Relaxed crystal structures

BiSbSe3 (P2/m), relaxed in r2SCAN+rVV10:
{"group": "P2/m", "cell": {"a": 7.093, "b": 4.089, "c": 10.02, "beta": 103.72}, "sites": [["Bi", "2m", 0.3976, 0, 0.1966], ["Sb", "2n", 0.0992, 0.5, 0.8045], ["Se", "1a", 0, 0, 0], ["Se", "1e", 0.5, 0.5, 0], ["Se", "2m", 0.2053, 0, 0.6475], ["Se", "2n", 0.2757, 0.5, 0.3574]]}

Li2BiSbS4 (R-3m), relaxed in r2SCAN+rVV10:
{"group": "R-3m", "cell": {"a": 3.906, "c": 37.534}, "sites": [["Bi", "3a", 0, 0, 0], ["Sb", "3b", 0, 0, 0.5], ["Li", "6c", 0, 0, 0.2491], ["S", "6c", 0, 0, 0.1243], ["S", "6c", 0, 0, 0.378]]}

Li2BiSbSe2S2 (R-3m), relaxed in r2SCAN+rVV10:
{"group": "R-3m", "cell": {"a": 3.986, "c": 38.426}, "sites": [["Bi", "3a", 0, 0, 0], ["Sb", "3b", 0, 0, 0.5], ["Li", "6c", 0, 0, 0.2522], ["Se", "6c", 0, 0, 0.1223], ["S", "6c", 0, 0, 0.3761]]}

Li2BiSbSe2S2 (R-3m), relaxed in optB88-vdW:
{"group": "R-3m", "cell": {"a": 4.015, "c": 38.634}, "sites": [["Bi", "3a", 0, 0, 0], ["Sb", "3b", 0, 0, 0.5], ["Li", "6c", 0, 0, 0.2525], ["Se", "6c", 0, 0, 0.1218], ["S", "6c", 0, 0, 0.3765]]}

Li2BiSbSeS3 (R3m), relaxed in r2SCAN+rVV10:
{"group": "R3m", "cell": {"a": 3.946, "c": 37.982}, "sites": [["Bi", "3a", 0, 0, 0], ["Se", "3a", 0, 0, 0.125], ["Li", "3a", 0, 0, 0.2495], ["S", "3a", 0, 0, 0.3776], ["Sb", "3a", 0, 0, 0.5034], ["S", "3a", 0, 0, 0.6234], ["Li", "3a", 0, 0, 0.7481], ["S", "3a", 0, 0, 0.8784]]}

Li2BiSbS4 (P2/m), relaxed in r2SCAN+rVV10:
{"group": "P2/m", "cell": {"a": 6.767, "b": 3.906, "c": 6.653, "beta": 109.85}, "sites": [["Bi", "1a", 0, 0, 0], ["Sb", "1e", 0.5, 0.5, 0], ["Li", "1g", 0.5, 0, 0.5], ["Li", "1f", 0, 0.5, 0.5], ["S", "2m", 0.7479, 0, 0.2595], ["S", "2n", 0.26, 0.5, 0.2628]]}

Li2BiSbSe4 (R-3m), relaxed in r2SCAN+rVV10:
{"group": "R-3m", "cell": {"a": 4.062, "c": 39.281}, "sites": [["Bi", "3a", 0, 0, 0], ["Sb", "3b", 0, 0, 0.5], ["Li", "6c", 0, 0, 0.2492], ["Se", "6c", 0, 0, 0.124], ["Se", "6c", 0, 0, 0.3782]]}

Mg6BiSbN2 (Fm-3m), relaxed in r2SCAN+rVV10:
{"group": "Fm-3m", "cell": {"a": 8.705}, "sites": [["Bi", "4a", 0, 0, 0], ["Sb", "4b", 0.5, 0.5, 0.5], ["N", "8c", 0.25, 0.25, 0.25], ["Mg", "24d", 0, 0.25, 0.25]]}

Ca6BiSbN2 (Fm-3m), relaxed in r2SCAN+rVV10:
{"group": "Fm-3m", "cell": {"a": 9.691}, "sites": [["Bi", "4a", 0, 0, 0], ["Sb", "4b", 0.5, 0.5, 0.5], ["N", "8c", 0.25, 0.25, 0.25], ["Ca", "24d", 0, 0.25, 0.25]]}

Li2BiSbSe4 (P2/m), relaxed in r2SCAN+rVV10:
{"group": "P2/m", "cell": {"a": 7.036, "b": 4.063, "c": 6.953, "beta": 109.75}, "sites": [["Bi", "1a", 0, 0, 0], ["Sb", "1e", 0.5, 0.5, 0], ["Li", "1g", 0.5, 0, 0.5], ["Li", "1f", 0, 0.5, 0.5], ["Se", "2m", 0.7486, 0, 0.261], ["Se", "2n", 0.26, 0.5, 0.2641]]}

Li2BiSbSe4 (C2), relaxed in r2SCAN+rVV10:
{"group": "C2", "cell": {"a": 8.106, "b": 8.193, "c": 7.041, "beta": 125.26}, "sites": [["Sb", "2a", 0, 0.145, 0], ["Li", "2a", 0, 0.6276, 0], ["Bi", "2b", 0, 0.8854, 0.5], ["Li", "2b", 0, 0.3756, 0.5], ["Se", "4c", 0.2388, 0.3592, -0.0092], ["Se", "4c", 0.2505, 0.1189, 0.5006]]}

Li2BiSbSe4 (P21/m), relaxed in r2SCAN+rVV10:
{"group": "P2_1/m", "cell": {"a": 6.259, "b": 4.112, "c": 16.049, "beta": 89.59}, "sites": [["Bi", "2e", 0.2427, 0.25, 0.0621], ["Sb", "2e", 0.7386, 0.25, 0.4418], ["Li", "2e", 0.744, 0.75, 0.1782], ["Li", "2e", 0.2411, 0.75, 0.3287], ["Se", "2e", 0.6654, 0.25, 0.0864], ["Se", "2e", 0.1433, 0.25, 0.4155], ["Se", "2e", 0.1568, 0.75, 0.1738], ["Se", "2e", 0.6531, 0.75, 0.3355]]}

Li2BiSbSe4 (Imma), relaxed in r2SCAN+rVV10:
{"group": "Imma", "cell": {"a": 8.068, "b": 8.122, "c": 11.445}, "sites": [["Bi", "4a", 0, 0, 0], ["Li", "4b", 0, 0, 0.5], ["Sb", "4c", 0.25, 0.25, 0.25], ["Li", "4d", 0.25, 0.25, 0.75], ["Se", "8h", 0, -0.0039, 0.2559], ["Se", "8i", 0.2615, 0.25, -0.0019]]}
